Relaxed structures: C2/m Y2Si2O7(010) on I4/mmm BaO2(110)

3 cells of Y2Si2O7(010) on 5 of BaO2(110), with [100] along [001]; the film is strained by +0.2% and −4.4% in the plane and +3.1% along its normal. The learned potential PET-MAD placed the film on the substrate, for up to three pairs of terminations. DFT then relaxed up to 6 Å on each side of the interface, with the rest of the substrate held and the rest of the film rigid, and the same atoms of each slab alone.

The interface (35 Ba, 175 O, 30 Si and 30 Y atoms), relaxed in r2SCAN+rVV10:
270
Lattice="-5.3543 4.2127 0 -10.9636 -8.4255 0 0 0 53.76" pbc="T T F"
O -13.055 -6.778 6.876
O -9.886 -5.864 6.879
Ba -11.983 -4.216 6.869
Ba -7.648 -4.216 6.869
O -14.075 -2.565 6.876
O -9.741 -2.565 6.876
O -5.406 -2.565 6.876
O -10.906 -1.651 6.879
O -6.571 -1.651 6.879
O -2.237 -1.651 6.879
Ba -8.668 -0.003 6.869
Ba -4.334 -0.004 6.869
O -6.426 1.648 6.876
O -3.257 2.562 6.879
Ba -5.354 4.209 6.869
Ba -9.307 -6.323 9.514
O -11.399 -4.671 9.48
O -7.065 -4.671 9.48
O -12.567 -3.755 9.486
O -8.232 -3.755 9.486
Ba -10.327 -2.11 9.514
Ba -5.992 -2.11 9.514
O -8.085 -0.458 9.48
O -3.75 -0.458 9.48
O -9.252 0.458 9.486
O -4.918 0.458 9.486
O -0.583 0.458 9.486
Ba -7.012 2.102 9.514
Ba -2.678 2.102 9.514
O -4.77 3.755 9.48
O -9.892 -5.859 12.197
Ba -11.983 -4.213 12.197
Ba -7.649 -4.213 12.197
O -14.075 -2.567 12.197
O -9.741 -2.567 12.197
O -5.406 -2.567 12.197
O -10.912 -1.646 12.197
O -6.577 -1.646 12.197
O -2.243 -1.646 12.197
Ba -8.669 0 12.197
Ba -4.334 0 12.197
Ba 0 0 12.197
O -6.426 1.646 12.197
O -2.092 1.646 12.197
O -3.263 2.567 12.197
Ba -9.306 -6.319 14.877
O -11.398 -4.673 14.877
O -7.064 -4.673 14.877
O -12.569 -3.752 14.877
O -8.235 -3.752 14.877
Ba -10.326 -2.106 14.877
Ba -5.992 -2.106 14.877
O -8.083 -0.461 14.877
O -3.749 -0.461 14.877
O -9.254 0.461 14.877
O -4.92 0.461 14.877
O -0.586 0.461 14.877
Ba -7.011 2.106 14.877
Ba -2.677 2.106 14.877
O -4.769 3.752 14.877
O -9.892 -5.859 17.557
Ba -11.983 -4.213 17.557
Ba -7.649 -4.213 17.557
O -14.075 -2.567 17.557
O -9.741 -2.567 17.557
O -5.406 -2.567 17.557
O -10.912 -1.646 17.557
O -6.577 -1.646 17.557
O -2.243 -1.646 17.557
Ba -8.669 0 17.557
Ba -4.334 0 17.557
Ba 0 0 17.557
O -6.426 1.646 17.557
O -2.092 1.646 17.557
O -3.263 2.567 17.557
O -7.043 -4.702 20.149
O -12.586 -3.721 20.149
O -11.526 -7.971 20.23
O -11.444 -4.656 20.242
O -8.186 -3.769 20.244
Ba -6.004 -2.077 20.215
O -8.105 -0.454 20.224
Ba -2.663 2.077 20.215
Ba -9.406 -6.333 20.263
O -15.712 -4.667 20.322
Ba -10.224 -2.092 20.261
O -3.76 -0.464 20.262
O -9.272 0.454 20.326
O -4.907 0.466 20.264
Ba -7.012 2.106 20.256
Ba -7.432 -4.39 22.763
Ba -12.196 -4.039 22.763
O -2.175 -1.576 22.782
O -6.494 1.578 22.782
O -8.909 -6.696 22.916
O -10.718 -1.735 22.918
Ba -4.335 0.001 22.884
O -6.685 -1.554 22.968
O -1.983 1.554 22.968
O -14.102 -5.952 23.076
O -5.529 -2.474 23.075
O -9.737 -5.516 23.24
O -9.894 -2.914 23.253
Ba -8.718 0.282 23.359
Ba -5.304 3.933 23.352
Y -9.816 -4.222 25.237
Y -6.232 -1.83 25.259
Y -2.435 1.827 25.259
O -7.49 -4.288 25.396
O -12.143 -4.154 25.396
O -3.992 -1.986 25.416
O -4.675 1.977 25.416
O -11.306 -7.384 25.489
O -8.322 -1.044 25.491
O -5.773 -0.159 26.617
O -2.892 0.151 26.615
Si -3.145 -1.46 26.696
Si -5.521 1.452 26.697
O -14.323 -3.499 26.783
O -10.661 -0.722 26.785
O -7.011 2.102 26.755
Si -10.489 -7.115 26.851
O -10.222 -5.516 26.946
Si -6.797 -4.306 26.885
Si -12.833 -4.129 26.886
O -9.409 -2.919 26.94
Si -9.142 -1.32 26.851
O -13.105 -5.692 27.188
O -6.526 -2.742 27.184
O -7.656 -4.899 28.114
O -11.973 -3.533 28.112
O -11.263 -7.651 28.182
O -3.854 -1.757 28.171
O -8.369 -0.787 28.185
O -4.812 1.75 28.171
Y -6.055 -1.221 28.616
Y -2.612 1.209 28.616
Y -9.814 -4.216 28.663
Y -12.492 -2.11 29.734
Y -8.87 0.749 29.703
Y -5.15 3.455 29.704
O -9.346 -5.799 30.141
O -13.913 -5.501 30.126
O -5.716 -2.934 30.126
O -10.284 -2.635 30.141
O -2.009 -0.217 30.154
O -6.657 0.208 30.153
O -10.373 -7.844 31.485
Si -10.139 -6.249 31.484
O -11.643 -5.623 31.483
Si -13.145 -4.995 31.484
O -6.718 -5.035 31.485
O -12.91 -3.4 31.484
Si -6.485 -3.441 31.484
O -7.988 -2.815 31.483
Si -9.49 -2.186 31.484
O -3.064 -2.227 31.485
O -9.255 -0.592 31.484
Si -2.83 -0.632 31.484
O -4.334 -0.006 31.483
Si -5.836 0.623 31.484
O -5.601 2.217 31.484
O -9.356 -5.801 32.841
O -13.929 -5.443 32.84
O -5.701 -2.992 32.841
O -10.274 -2.634 32.84
O -2.047 -0.184 32.841
O -6.62 0.174 32.84
Y -12.492 -2.112 33.243
Y -8.837 0.696 33.243
Y -5.183 3.505 33.243
Y -9.813 -4.217 34.347
Y -6.159 -1.408 34.347
Y -2.504 1.4 34.347
O -11.251 -7.547 34.747
O -7.597 -4.738 34.747
O -12.032 -3.696 34.749
O -3.942 -1.93 34.747
O -8.378 -0.887 34.749
O -4.723 1.921 34.749
Si -10.468 -7.101 36.105
O -13.05 -5.738 36.106
O -10.233 -5.506 36.105
Si -6.813 -4.292 36.105
Si -12.817 -4.143 36.105
O -14.32 -3.517 36.103
O -9.395 -2.929 36.106
O -6.578 -2.698 36.105
Si -3.159 -1.484 36.105
Si -9.162 -1.334 36.105
O -10.665 -0.708 36.103
O -5.741 -0.121 36.106
O -2.924 0.111 36.105
Si -5.508 1.474 36.105
O -7.011 2.1 36.103
O -11.252 -7.549 37.461
O -7.597 -4.74 37.461
O -12.033 -3.695 37.462
O -3.943 -1.932 37.461
O -8.378 -0.886 37.462
O -4.724 1.923 37.462
Y -9.815 -4.219 37.864
Y -6.16 -1.41 37.864
Y -2.506 1.398 37.864
Y -12.49 -2.11 38.968
Y -8.836 0.698 38.968
Y -5.181 3.507 38.968
O -9.355 -5.802 39.37
O -13.928 -5.44 39.368
O -5.7 -2.994 39.37
O -10.274 -2.632 39.368
O -2.046 -0.185 39.37
O -6.619 0.177 39.368
O -10.373 -7.844 40.727
Si -10.139 -6.249 40.726
O -11.643 -5.623 40.724
Si -13.145 -4.995 40.726
O -6.718 -5.035 40.727
O -12.91 -3.4 40.726
Si -6.485 -3.441 40.726
O -7.988 -2.815 40.724
Si -9.49 -2.186 40.726
O -3.064 -2.227 40.727
O -9.255 -0.592 40.726
Si -2.83 -0.632 40.726
O -4.334 -0.006 40.724
Si -5.836 0.623 40.726
O -5.601 2.217 40.726
O -9.349 -5.799 42.072
O -13.937 -5.443 42.071
O -5.695 -2.99 42.072
O -10.283 -2.635 42.071
O -2.04 -0.182 42.072
O -6.628 0.174 42.071
Y -12.493 -2.111 42.514
Y -8.838 0.698 42.514
Y -5.184 3.506 42.514
Y -9.813 -4.215 43.548
Y -6.159 -1.406 43.548
Y -2.504 1.402 43.548
O -11.251 -7.594 44.069
O -7.596 -4.785 44.069
O -12.034 -3.648 44.07
O -3.942 -1.977 44.069
O -8.379 -0.839 44.07
O -4.725 1.969 44.07
O -13.095 -5.723 45.281
O -10.186 -5.52 45.279
O -9.441 -2.915 45.281
O -6.532 -2.712 45.279
O -5.786 -0.107 45.281
O -2.877 0.097 45.279
Si -10.474 -7.125 45.439
Si -6.82 -4.317 45.439
Si -12.81 -4.118 45.439
O -14.321 -3.518 45.446
Si -3.165 -1.508 45.439
Si -9.155 -1.31 45.439
O -10.666 -0.71 45.446
Si -5.501 1.499 45.439
O -7.012 2.099 45.446
O -11.289 -7.33 46.816
O -7.634 -4.522 46.816
O -11.996 -3.908 46.817
O -3.98 -1.714 46.816
O -8.341 -1.099 46.817
O -4.687 1.71 46.817
Y -9.816 -4.219 46.885
Y -6.161 -1.411 46.885
Y -2.507 1.398 46.885

The strained slab of C2/m Y2Si2O7(010) alone (105 O, 30 Si and 30 Y atoms), relaxed in r2SCAN+rVV10:
165
Lattice="-5.3543 4.2127 0 -10.9636 -8.4255 0 0 0 35.84" pbc="T T F"
Y -2.505 1.394 7.099
O -11.326 -7.407 7.246
O -7.488 -4.205 7.247
Y -9.733 -3.849 7.229
Y -6.241 -1.778 7.23
O -8.487 -1.425 7.248
O -4.647 1.771 7.243
O -11.923 -3.706 7.33
O -4.052 -1.918 7.327
Si -10.461 -7.067 8.559
O -10.144 -5.455 8.588
Si -12.811 -4.094 8.623
O -14.32 -3.496 8.602
Si -3.163 -1.537 8.621
O -5.829 -0.175 8.592
Si -5.512 1.437 8.557
O -7.01 2.077 8.594
O -13.093 -5.709 8.687
Si -6.814 -4.315 8.725
Si -9.16 -1.315 8.726
O -10.664 -0.708 8.658
O -2.881 0.078 8.692
O -9.445 -2.885 9.071
O -6.53 -2.745 9.07
O -7.668 -4.949 9.942
O -8.306 -0.683 9.942
O -11.205 -7.471 9.994
O -4.769 1.847 9.991
O -12.085 -3.752 10.059
O -3.889 -1.883 10.057
Y -9.93 -4.372 10.534
Y -6.043 -1.261 10.535
Y -2.504 1.399 10.453
Y -5.182 3.505 11.525
Y -12.464 -2.136 11.563
Y -8.861 0.718 11.564
O -9.314 -5.838 12.008
O -13.935 -5.463 11.978
O -5.706 -2.959 11.985
O -10.266 -2.673 11.984
O -2.039 -0.167 11.978
O -6.658 0.207 12.007
O -10.371 -7.847 13.334
Si -10.138 -6.252 13.333
O -11.641 -5.626 13.331
Si -13.143 -4.997 13.332
O -6.717 -5.038 13.334
O -12.908 -3.403 13.332
Si -6.483 -3.444 13.333
O -7.987 -2.818 13.331
Si -9.489 -2.189 13.332
O -3.062 -2.23 13.334
O -9.254 -0.594 13.332
Si -2.829 -0.635 13.333
O -4.332 -0.009 13.331
Si -5.834 0.62 13.332
O -5.599 2.214 13.332
O -9.354 -5.803 14.689
O -13.927 -5.445 14.688
O -5.699 -2.995 14.689
O -10.273 -2.637 14.688
O -2.045 -0.187 14.689
O -6.618 0.172 14.688
Y -12.49 -2.115 15.091
Y -8.836 0.694 15.091
Y -5.181 3.502 15.091
Y -9.812 -4.219 16.195
Y -6.157 -1.411 16.195
Y -2.503 1.398 16.195
O -11.25 -7.549 16.596
O -7.595 -4.741 16.596
O -12.03 -3.698 16.597
O -3.941 -1.933 16.596
O -8.376 -0.89 16.597
O -4.721 1.919 16.597
Si -10.466 -7.104 17.953
O -13.048 -5.74 17.955
O -10.231 -5.509 17.953
Si -6.811 -4.295 17.953
Si -12.815 -4.146 17.954
O -14.318 -3.52 17.952
O -9.394 -2.932 17.955
O -6.577 -2.7 17.953
Si -3.157 -1.486 17.953
Si -9.161 -1.337 17.954
O -10.664 -0.711 17.952
O -5.739 -0.123 17.955
O -2.922 0.108 17.953
Si -5.506 1.471 17.954
O -7.009 2.097 17.952
O -11.25 -7.552 19.309
O -7.596 -4.743 19.309
O -12.031 -3.697 19.31
O -3.941 -1.935 19.309
O -8.377 -0.889 19.31
O -4.722 1.92 19.31
Y -9.813 -4.221 19.712
Y -6.159 -1.413 19.712
Y -2.504 1.396 19.712
Y -12.489 -2.113 20.817
Y -8.834 0.695 20.817
Y -5.18 3.504 20.817
O -9.353 -5.805 21.218
O -13.927 -5.443 21.217
O -5.699 -2.996 21.218
O -10.272 -2.635 21.217
O -2.044 -0.188 21.218
O -6.618 0.174 21.217
O -10.371 -7.847 22.576
Si -10.138 -6.252 22.575
O -11.641 -5.626 22.573
Si -13.143 -4.997 22.574
O -6.717 -5.038 22.576
O -12.908 -3.403 22.574
Si -6.483 -3.444 22.575
O -7.987 -2.818 22.573
Si -9.489 -2.189 22.574
O -3.062 -2.23 22.576
O -9.254 -0.594 22.574
Si -2.829 -0.635 22.575
O -4.332 -0.009 22.573
Si -5.834 0.62 22.574
O -5.599 2.214 22.574
O -9.348 -5.801 23.921
O -13.936 -5.446 23.919
O -5.693 -2.993 23.921
O -10.281 -2.638 23.919
O -2.038 -0.184 23.921
O -6.627 0.171 23.919
Y -12.491 -2.113 24.363
Y -8.836 0.695 24.363
Y -5.182 3.504 24.363
Y -9.812 -4.218 25.397
Y -6.157 -1.409 25.397
Y -2.503 1.399 25.397
O -11.249 -7.597 25.918
O -7.595 -4.788 25.918
O -12.032 -3.65 25.918
O -3.94 -1.98 25.918
O -8.378 -0.842 25.918
O -4.723 1.967 25.918
O -13.094 -5.726 27.129
O -10.185 -5.523 27.127
O -9.439 -2.918 27.129
O -6.53 -2.714 27.127
O -5.785 -0.109 27.129
O -2.876 0.094 27.127
Si -10.473 -7.128 27.287
Si -6.818 -4.319 27.287
Si -12.808 -4.121 27.287
O -14.319 -3.521 27.294
Si -3.163 -1.511 27.287
Si -9.154 -1.312 27.287
O -10.665 -0.713 27.294
Si -5.499 1.496 27.287
O -7.01 2.096 27.294
O -11.287 -7.333 28.665
O -7.633 -4.525 28.665
Y -9.814 -4.222 28.733
O -11.994 -3.91 28.665
O -3.978 -1.716 28.665
Y -6.16 -1.413 28.733
O -8.34 -1.102 28.665
Y -2.505 1.395 28.733
O -4.685 1.707 28.665
